Relaxed surfaces of VO2 (P21/c)

Miller indices refer to the conventional cell with roughly a = 5.8 Å, b = 4.5 Å, c = 5.4 Å, beta = 122.7°. A slab's termination, or an adsorbate's site, needn't be the most stable one. Unless it was free, the lattice is the bulk crystal's, which may come from another functional.

A (011) slab (32 O and 16 V atoms, net moment 16 μB), relaxed in r2SCAN:
48
Lattice="5.6766 0 0 -2.8384 6.4137 0 0 0 26.8007" pbc="T T F"
O -2.146 6.041 6.921
O 0.692 6.044 6.921
V 2.025 6.035 7.98
V -0.814 6.05 7.98
O 2.108 1.626 8.112
O 4.947 1.614 8.125
O 2.108 4.046 8.113
O -0.73 4.057 8.123
V 0.684 2.836 8.539
V 3.534 2.836 8.539
O -2.132 6.044 9.442
O 0.703 6.041 9.441
O 0.722 2.836 10.256
O 3.499 2.837 10.257
V -2.14 6.043 11.233
V 0.702 6.042 11.231
O 2.119 0.905 11.488
O 4.954 0.913 11.45
O -0.721 4.763 11.469
O 2.117 4.763 11.472
V -0.724 2.838 11.636
V 2.118 2.831 11.772
O 0.73 2.836 12.88
O 3.504 2.836 12.885
O -2.173 6.046 13.388
O 0.731 6.046 13.394
V 2.117 6.053 14.496
V -0.726 6.044 14.64
O 2.115 1.554 14.821
O 4.957 1.563 14.783
O -0.722 4.119 14.804
O 2.117 4.12 14.798
V 0.703 2.841 15.037
V 3.536 2.84 15.035
O -2.178 6.045 16.015
O 0.723 6.046 16.016
O 0.704 2.842 16.829
O 3.545 2.838 16.828
V -2.143 6.046 17.733
V 0.684 6.046 17.732
O 2.109 0.855 18.145
O -0.73 4.825 18.148
O 4.946 0.842 18.159
O 2.108 4.836 18.159
V -0.814 2.832 18.288
V 2.024 2.847 18.29
O 0.692 2.838 19.349
O 3.53 2.841 19.348
